Relaxed structures: Fm-3m LiH(100) on I-4 Cu2ZnSnS4(100)

8 cells of LiH(100) on 1 of Cu2ZnSnS4(100), with [011] along [010]; the film is strained by −4.4% and −4.6% in the plane and +1.8% along its normal. The learned potential PET-MAD placed the film on the substrate, for up to three pairs of terminations. DFT then relaxed up to 6 Å on each side of the interface, with the rest of the substrate held and the rest of the film rigid, and the same atoms of each slab alone.

The interface (18 Cu, 72 H, 72 Li, 36 S, 9 Sn and 9 Zn atoms), relaxed in r2SCAN+rVV10:
216
Lattice="5.3958 0 0 0 10.7689 0 0 0 56" pbc="T T F"
S 1.843 4.797 6.625
S 3.369 6.274 6.728
Sn 2.123 8.341 7.839
Zn 5.387 5.524 8.014
Cu 2.264 3.329 8.214
Cu 0.347 10.395 8.604
S 1.499 1.409 9.147
S 4.068 4.079 9.3
S 4.008 9.297 9.312
S 1.252 6.74 9.523
Cu 2.706 5.37 10.618
Zn 2.773 10.751 10.611
Sn 0.036 2.68 10.702
Cu 5.345 8.118 10.765
S 4.066 6.667 11.969
S 1.294 9.521 11.98
S 4.011 1.289 12.095
S 1.458 4.083 12.078
Cu 0 0 13.375
Cu 2.698 2.692 13.375
Zn 0 5.385 13.375
Sn 2.698 8.077 13.375
S 1.393 1.3 14.645
S 3.968 4.085 14.68
S 1.305 6.684 14.802
S 4.125 9.469 14.768
Zn 2.698 0 16.073
Sn 0 2.692 16.073
Cu 2.698 5.385 16.073
Cu 0 8.077 16.073
S 4.091 6.684 17.343
S 1.27 9.469 17.378
S 4.003 1.3 17.5
S 1.428 4.085 17.466
Cu 0 0 18.771
Cu 2.698 2.692 18.771
Zn 0 5.385 18.771
Sn 2.698 8.077 18.771
S 1.393 1.3 20.041
S 3.968 4.085 20.076
S 1.305 6.684 20.198
S 4.125 9.469 20.163
Zn 2.698 0 21.469
Sn 0 2.692 21.469
Cu 2.698 5.385 21.469
Cu 0 8.077 21.469
S 4.091 6.684 22.739
S 1.27 9.469 22.774
S 4.003 1.3 22.896
S 1.428 4.085 22.861
Cu 0 0 24.166
Cu 2.698 2.692 24.166
Zn 0 5.385 24.166
Sn 2.698 8.077 24.166
S 1.36 1.331 25.412
S 3.981 4.059 25.464
S 4.115 9.483 25.548
S 1.31 6.681 25.578
Zn 2.615 0.011 26.834
Cu 2.719 5.39 26.849
Sn 0.003 2.69 26.922
Cu 5.373 8.054 26.864
S 4.103 6.657 28.089
S 1.315 9.398 28.105
S 1.447 4.136 28.238
S 3.905 1.305 28.327
Cu 4.875 10.206 28.989
Cu 3.098 3.203 29.333
Zn 0.067 5.532 29.64
Sn 3.088 8.38 29.623
S 1.481 6.951 30.821
S 4.368 3.963 30.898
Li 2.802 5.419 32.525
Li 0.1 2.752 32.798
Li 0.172 8.015 32.89
H 1.476 1.369 33.074
Li 2.846 2.744 33.081
H 1.479 4.069 33.145
H 4.154 6.717 33.144
H 4.169 9.401 33.126
H 4.178 1.366 33.16
Li 0.104 5.381 33.198
Li 2.781 8.016 33.209
H 1.472 9.416 33.188
Li 0.124 10.767 33.199
Li 2.823 10.766 33.178
H 4.146 4.089 33.471
H 1.448 6.666 33.508
Li 1.488 4.072 35.133
H 0.121 0.008 35.182
H 2.817 0.008 35.182
Li 1.46 1.382 35.202
Li 4.181 1.392 35.176
H 2.809 2.694 35.243
Li 4.145 6.691 35.166
Li 1.453 9.393 35.199
Li 4.176 9.4 35.208
H 0.135 2.702 35.332
Li 4.157 4.047 35.3
H 0.109 5.376 35.294
Li 1.466 6.711 35.294
H 0.101 8.072 35.328
H 2.824 8.078 35.251
H 2.814 5.381 35.448
Li 0.117 0.004 37.27
Li 2.817 0.004 37.264
H 1.471 1.337 37.278
H 4.163 1.34 37.289
Li 0.129 2.7 37.27
Li 2.806 2.699 37.276
H 4.167 4.029 37.328
Li 0.118 5.382 37.294
Li 2.812 5.383 37.301
H 1.46 6.74 37.33
Li 0.107 8.07 37.271
Li 2.822 8.07 37.278
H 1.468 9.432 37.285
H 4.161 9.435 37.278
H 1.464 4.033 37.365
H 4.164 6.736 37.355
H 0.117 0.001 39.328
H 2.815 0.001 39.328
Li 1.466 1.347 39.328
Li 4.164 1.347 39.328
H 0.117 2.693 39.328
H 2.815 2.693 39.328
Li 1.466 4.039 39.328
Li 4.164 4.039 39.328
H 0.117 5.385 39.328
H 2.815 5.385 39.328
Li 1.466 6.731 39.328
Li 4.164 6.731 39.328
H 0.117 8.077 39.328
H 2.815 8.077 39.328
Li 1.466 9.424 39.328
Li 4.164 9.424 39.328
Li 0.117 0.001 41.359
Li 2.815 0.001 41.359
H 1.466 1.347 41.359
H 4.164 1.347 41.359
Li 0.117 2.693 41.359
Li 2.815 2.693 41.359
H 1.466 4.039 41.359
H 4.164 4.039 41.359
Li 0.117 5.385 41.359
Li 2.815 5.385 41.359
H 1.466 6.731 41.359
H 4.164 6.731 41.359
Li 0.117 8.077 41.359
Li 2.815 8.077 41.359
H 1.466 9.424 41.359
H 4.164 9.424 41.359
H 0.117 0.001 43.39
H 2.815 0.001 43.39
Li 1.466 1.347 43.39
Li 4.164 1.347 43.39
H 0.117 2.693 43.39
H 2.815 2.693 43.39
Li 1.466 4.039 43.39
Li 4.164 4.039 43.39
H 0.117 5.385 43.39
H 2.815 5.385 43.39
Li 1.466 6.731 43.39
Li 4.164 6.731 43.39
H 0.117 8.077 43.39
H 2.815 8.077 43.39
Li 1.466 9.424 43.39
Li 4.164 9.424 43.39
Li 0.117 0.001 45.422
Li 2.815 0.001 45.422
H 1.466 1.347 45.422
H 4.164 1.347 45.422
Li 0.117 2.693 45.422
Li 2.815 2.693 45.422
H 1.466 4.039 45.422
H 4.164 4.039 45.422
Li 0.117 5.385 45.422
Li 2.815 5.385 45.422
H 1.466 6.731 45.422
H 4.164 6.731 45.422
Li 0.117 8.077 45.422
Li 2.815 8.077 45.422
H 1.466 9.424 45.422
H 4.164 9.424 45.422
H 0.119 0.001 47.43
H 2.817 0.001 47.43
Li 1.464 1.347 47.429
Li 4.162 1.347 47.429
H 0.119 2.694 47.43
H 2.817 2.694 47.43
Li 1.464 4.039 47.429
Li 4.162 4.039 47.429
H 0.119 5.386 47.43
H 2.817 5.386 47.43
Li 1.464 6.731 47.429
Li 4.162 6.731 47.429
H 0.119 8.078 47.43
H 2.817 8.078 47.43
Li 1.464 9.424 47.429
Li 4.162 9.424 47.429
Li 0.116 0 49.382
Li 2.814 0 49.382
H 1.466 1.348 49.442
H 4.164 1.348 49.442
Li 0.116 2.693 49.382
Li 2.814 2.693 49.382
H 1.466 4.04 49.442
H 4.164 4.04 49.442
Li 0.116 5.385 49.382
Li 2.814 5.385 49.382
H 1.466 6.733 49.442
H 4.164 6.733 49.442
Li 0.116 8.077 49.382
Li 2.814 8.077 49.382
H 1.466 9.425 49.442
H 4.164 9.425 49.442

The strained slab of Fm-3m LiH(100) alone (72 H and 72 Li atoms), relaxed in r2SCAN+rVV10:
144
Lattice="5.3958 0 0 0 10.7689 0 0 0 30.24" pbc="T T F"
H 1.462 1.347 7.04
H 4.16 1.347 7.039
H 1.462 4.039 7.039
H 4.159 4.039 7.04
H 1.462 6.732 7.039
H 4.16 6.731 7.04
H 1.462 9.424 7.039
H 4.16 9.424 7.039
Li 0.113 0.001 7.082
Li 2.811 0.001 7.083
Li 0.113 2.693 7.082
Li 2.811 2.693 7.082
Li 0.113 5.386 7.083
Li 2.811 5.386 7.082
Li 0.114 8.077 7.083
Li 2.811 8.077 7.082
Li 1.462 4.04 9.05
Li 4.159 4.04 9.049
Li 4.16 9.424 9.05
H 0.113 0.001 9.055
H 2.811 0.001 9.055
Li 1.461 1.348 9.05
Li 4.16 1.347 9.051
H 0.113 2.693 9.055
H 2.811 2.693 9.054
H 0.113 5.386 9.055
H 2.811 5.386 9.055
Li 1.462 6.732 9.053
Li 4.16 6.731 9.05
H 0.113 8.078 9.055
H 2.811 8.078 9.055
Li 1.462 9.424 9.05
Li 0.113 0.001 11.065
Li 2.811 0.001 11.065
H 1.462 1.347 11.066
H 4.16 1.347 11.066
Li 0.113 2.694 11.064
Li 2.81 2.693 11.065
H 1.463 4.039 11.067
H 4.16 4.04 11.067
Li 0.113 5.385 11.065
Li 2.812 5.385 11.065
H 1.463 6.732 11.066
H 4.161 6.731 11.066
Li 0.113 8.078 11.065
Li 2.811 8.078 11.063
H 1.462 9.424 11.066
H 4.16 9.424 11.066
H 0.114 0.001 13.072
H 2.812 0.001 13.072
Li 1.463 1.347 13.072
Li 4.161 1.347 13.072
H 0.114 2.693 13.072
H 2.812 2.693 13.072
Li 1.463 4.039 13.072
Li 4.161 4.039 13.072
H 0.114 5.385 13.072
H 2.812 5.385 13.072
Li 1.463 6.731 13.072
Li 4.161 6.731 13.072
H 0.114 8.078 13.072
H 2.812 8.078 13.072
Li 1.463 9.424 13.072
Li 4.161 9.424 13.072
Li 0.114 0.001 15.103
Li 2.812 0.001 15.103
H 1.463 1.347 15.103
H 4.161 1.347 15.103
Li 0.114 2.693 15.103
Li 2.812 2.693 15.103
H 1.463 4.039 15.103
H 4.161 4.039 15.103
Li 0.114 5.385 15.103
Li 2.812 5.385 15.103
H 1.463 6.731 15.103
H 4.161 6.731 15.103
Li 0.114 8.078 15.103
Li 2.812 8.078 15.103
H 1.463 9.424 15.103
H 4.161 9.424 15.103
H 0.114 0.001 17.135
H 2.812 0.001 17.135
Li 1.463 1.347 17.135
Li 4.161 1.347 17.135
H 0.114 2.693 17.135
H 2.812 2.693 17.135
Li 1.463 4.039 17.135
Li 4.161 4.039 17.135
H 0.114 5.385 17.135
H 2.812 5.385 17.135
Li 1.463 6.731 17.135
Li 4.161 6.731 17.135
H 0.114 8.078 17.135
H 2.812 8.078 17.135
Li 1.463 9.424 17.135
Li 4.161 9.424 17.135
Li 0.114 0.001 19.166
Li 2.812 0.001 19.166
H 1.463 1.347 19.166
H 4.161 1.347 19.166
Li 0.114 2.693 19.166
Li 2.812 2.693 19.166
H 1.463 4.039 19.166
H 4.161 4.039 19.166
Li 0.114 5.385 19.166
Li 2.812 5.385 19.166
H 1.463 6.731 19.166
H 4.161 6.731 19.166
Li 0.114 8.078 19.166
Li 2.812 8.078 19.166
H 1.463 9.424 19.166
H 4.161 9.424 19.166
H 0.115 0.002 21.174
H 2.813 0.002 21.174
Li 1.46 1.347 21.173
Li 4.158 1.347 21.173
H 0.115 2.694 21.174
H 2.813 2.694 21.174
Li 1.46 4.039 21.173
Li 4.158 4.039 21.173
H 0.115 5.386 21.174
H 2.813 5.386 21.174
Li 1.46 6.731 21.173
Li 4.158 6.731 21.173
H 0.115 8.078 21.174
H 2.813 8.078 21.174
Li 1.46 9.424 21.173
Li 4.158 9.424 21.173
Li 0.113 0 23.126
Li 2.811 0 23.126
Li 0.113 2.693 23.126
Li 2.811 2.693 23.126
Li 0.113 5.385 23.126
Li 2.811 5.385 23.126
Li 0.113 8.077 23.126
Li 2.811 8.077 23.126
H 1.463 1.348 23.186
H 4.161 1.348 23.186
H 1.463 4.04 23.186
H 4.161 4.04 23.186
H 1.463 6.733 23.186
H 4.161 6.733 23.186
H 1.463 9.425 23.186
H 4.161 9.425 23.186

The interface (18 Cu, 72 H, 72 Li, 36 S, 9 Sn and 9 Zn atoms), relaxed in r2SCAN+rVV10:
216
Lattice="5.3958 0 0 0 10.7689 0 0 0 57.6" pbc="T T F"
S 3.938 6.584 7.133
S 1.429 9.623 7.069
Sn 2.661 8.156 8.382
Zn 5.148 5.97 8.833
Cu 0.255 10.191 8.775
Cu 2.686 2.675 9.6
S 1.24 1.166 9.926
S 4.138 4.163 9.979
S 1.423 6.748 10.076
S 4.058 9.38 10.057
Cu 0.019 8.05 11.337
Sn 0.029 2.676 11.442
Cu 2.729 5.372 11.353
Zn 2.709 10.719 11.351
S 4.102 6.687 12.653
S 1.262 9.462 12.691
S 3.975 1.28 12.816
S 1.463 4.11 12.787
Cu 0 0 14.079
Cu 2.698 2.692 14.079
Zn 0 5.385 14.079
Sn 2.698 8.077 14.079
S 1.393 1.3 15.35
S 3.968 4.085 15.384
S 1.305 6.684 15.507
S 4.125 9.469 15.472
Zn 2.698 0 16.777
Sn 0 2.692 16.777
Cu 2.698 5.385 16.777
Cu 0 8.077 16.777
S 4.091 6.684 18.048
S 1.27 9.469 18.082
S 4.003 1.3 18.205
S 1.428 4.085 18.17
Cu 0 0 19.475
Cu 2.698 2.692 19.475
Zn 0 5.385 19.475
Sn 2.698 8.077 19.475
S 1.393 1.3 20.746
S 3.968 4.085 20.78
S 1.305 6.684 20.903
S 4.125 9.469 20.868
Zn 2.698 0 22.173
Sn 0 2.692 22.173
Cu 2.698 5.385 22.173
Cu 0 8.077 22.173
S 4.091 6.684 23.444
S 1.27 9.469 23.478
S 4.003 1.3 23.601
S 1.428 4.085 23.566
Cu 0 0 24.871
Cu 2.698 2.692 24.871
Zn 0 5.385 24.871
Sn 2.698 8.077 24.871
S 1.435 1.271 26.128
S 3.917 4.125 26.158
S 1.286 6.688 26.301
S 4.144 9.463 26.26
Sn 5.357 2.67 27.472
Cu 2.637 5.352 27.595
Cu 5.368 8.052 27.607
Zn 2.716 10.738 27.592
S 3.958 6.751 28.849
S 1.354 9.381 28.857
S 4.149 1.197 29.039
S 1.239 4.148 28.976
Cu 2.708 2.698 29.415
Zn 0.232 5.953 30.068
Cu 5.183 10.236 30.101
Sn 2.746 8.177 30.527
S 1.466 6.585 31.756
S 3.985 9.686 31.812
H 5.08 0.063 34.434
Li 3.719 1.392 34.433
H 5.073 2.748 34.38
H 2.375 2.752 34.357
H 5.069 5.438 34.371
Li 1.03 6.8 34.396
H 2.384 8.133 34.442
Li 3.731 9.468 34.39
H 2.363 0.059 34.466
Li 1.028 1.4 34.458
Li 1.031 4.101 34.452
Li 3.722 4.097 34.459
H 2.383 5.436 34.501
Li 3.729 6.791 34.476
H 5.081 8.125 34.515
Li 1.023 9.473 34.454
Li 2.379 0.05 36.425
Li 5.069 0.05 36.431
H 1.026 1.41 36.43
H 3.724 1.409 36.429
Li 2.377 2.749 36.44
Li 5.073 2.747 36.437
H 1.024 4.091 36.428
H 3.729 4.091 36.429
Li 2.373 5.449 36.434
Li 5.08 5.449 36.44
Li 2.377 8.136 36.43
Li 5.076 8.136 36.432
H 1.028 6.785 36.463
H 3.728 6.784 36.456
H 1.029 9.483 36.456
H 3.725 9.482 36.465
H 2.376 0.062 38.464
H 5.074 0.062 38.461
Li 1.027 1.401 38.455
Li 3.724 1.401 38.456
H 2.376 2.751 38.45
H 5.074 2.751 38.452
Li 1.027 4.098 38.458
Li 3.725 4.099 38.457
H 2.377 5.439 38.463
H 5.074 5.439 38.459
Li 1.028 6.793 38.453
Li 3.725 6.792 38.456
H 2.377 8.134 38.47
H 5.074 8.135 38.474
Li 1.028 9.48 38.454
Li 3.725 9.479 38.452
Li 2.376 0.058 40.483
Li 5.074 0.058 40.483
H 1.027 1.404 40.483
H 3.725 1.404 40.483
Li 2.376 2.751 40.483
Li 5.074 2.751 40.483
H 1.027 4.097 40.483
H 3.725 4.097 40.483
Li 2.376 5.443 40.483
Li 5.074 5.443 40.483
H 1.027 6.789 40.483
H 3.725 6.789 40.483
Li 2.376 8.135 40.483
Li 5.074 8.135 40.483
H 1.027 9.481 40.483
H 3.725 9.481 40.483
H 2.376 0.058 42.515
H 5.074 0.058 42.515
Li 1.027 1.404 42.515
Li 3.725 1.404 42.515
H 2.376 2.751 42.515
H 5.074 2.751 42.515
Li 1.027 4.097 42.515
Li 3.725 4.097 42.515
H 2.376 5.443 42.515
H 5.074 5.443 42.515
Li 1.027 6.789 42.515
Li 3.725 6.789 42.515
H 2.376 8.135 42.515
H 5.074 8.135 42.515
Li 1.027 9.481 42.515
Li 3.725 9.481 42.515
Li 2.376 0.058 44.546
Li 5.074 0.058 44.546
H 1.027 1.404 44.546
H 3.725 1.404 44.546
Li 2.376 2.751 44.546
Li 5.074 2.751 44.546
H 1.027 4.097 44.546
H 3.725 4.097 44.546
Li 2.376 5.443 44.546
Li 5.074 5.443 44.546
H 1.027 6.789 44.546
H 3.725 6.789 44.546
Li 2.376 8.135 44.546
Li 5.074 8.135 44.546
H 1.027 9.481 44.546
H 3.725 9.481 44.546
H 2.376 0.058 46.577
H 5.074 0.058 46.577
Li 1.027 1.404 46.577
Li 3.725 1.404 46.577
H 2.376 2.751 46.577
H 5.074 2.751 46.577
Li 1.027 4.097 46.577
Li 3.725 4.097 46.577
H 2.376 5.443 46.577
H 5.074 5.443 46.577
Li 1.027 6.789 46.577
Li 3.725 6.789 46.577
H 2.376 8.135 46.577
H 5.074 8.135 46.577
Li 1.027 9.481 46.577
Li 3.725 9.481 46.577
Li 2.374 0.058 48.584
Li 5.072 0.058 48.584
H 1.029 1.405 48.585
H 3.727 1.405 48.585
Li 2.374 2.751 48.584
Li 5.072 2.751 48.584
H 1.029 4.097 48.585
H 3.727 4.097 48.585
Li 2.374 5.443 48.584
Li 5.072 5.443 48.584
H 1.029 6.79 48.585
H 3.727 6.79 48.585
Li 2.374 8.135 48.584
Li 5.072 8.135 48.584
H 1.029 9.482 48.585
H 3.727 9.482 48.585
Li 1.027 1.404 50.538
Li 3.725 1.404 50.538
Li 1.027 4.096 50.538
Li 3.725 4.096 50.538
Li 1.027 6.788 50.538
Li 3.725 6.788 50.538
Li 1.027 9.481 50.538
Li 3.725 9.481 50.538
H 2.376 0.059 50.597
H 5.074 0.059 50.597
H 2.376 2.752 50.597
H 5.074 2.752 50.597
H 2.376 5.444 50.597
H 5.074 5.444 50.597
H 2.376 8.136 50.597
H 5.074 8.136 50.597
